Relaxed surfaces of Y2O3 (P-3m1)

Miller indices refer to the conventional cell with roughly a = 3.7 Å, c = 5.8 Å. A slab's termination, or an adsorbate's site, needn't be the most stable one. Unless it was free, the lattice is the bulk crystal's, which may come from another functional.

A (0001) slab (9 O and 6 Y atoms), relaxed in r2SCAN:
15
Lattice="3.6556 0 0 -1.8278 3.1658 0 0 0 31.1243" pbc="T T F"
O 0 2.111 7.624
Y 1.828 1.055 8.262
O 0 0 9.726
Y 0 2.111 11.176
O 1.828 1.055 11.785
O 0 2.111 13.499
Y 1.828 1.055 14.107
O 0 0 15.562
Y 0 2.111 17.018
O 1.828 1.055 17.626
O 0 2.111 19.34
Y 1.828 1.055 19.948
O 0 0 21.399
Y 0 2.111 22.863
O 1.828 1.055 23.5

A (01-11) slab (18 O and 12 Y atoms), relaxed in r2SCAN:
30
Lattice="3.6556 0 0 -1.8278 6.6487 0 0 0 30.9644" pbc="T T F"
O 1.828 3.72 7.65
Y 0 4.737 8.304
O 0 0.108 8.645
Y 1.828 1.765 8.815
O 0 2.812 9.438
O 0 5.287 10.425
Y 1.828 6.353 11.036
O 1.828 1.501 11.252
Y 0 3.28 11.564
O 1.828 4.311 12.197
O 0 0.208 13.199
Y 1.828 1.228 13.858
O 0 3.014 14.111
Y 1.828 4.806 14.328
O 0 5.849 14.957
O 1.828 1.689 16.007
Y 0 2.731 16.636
O 1.828 4.523 16.853
Y 0 6.309 17.106
O 0 0.68 17.766
O 0 3.226 18.768
Y 1.828 4.258 19.4
O 0 6.036 19.712
Y 0 1.185 19.928
O 1.828 2.25 20.539
O 1.828 4.725 21.526
Y 0 5.773 22.149
O 0 0.78 22.319
Y 1.828 2.8 22.66
O 0 3.817 23.314
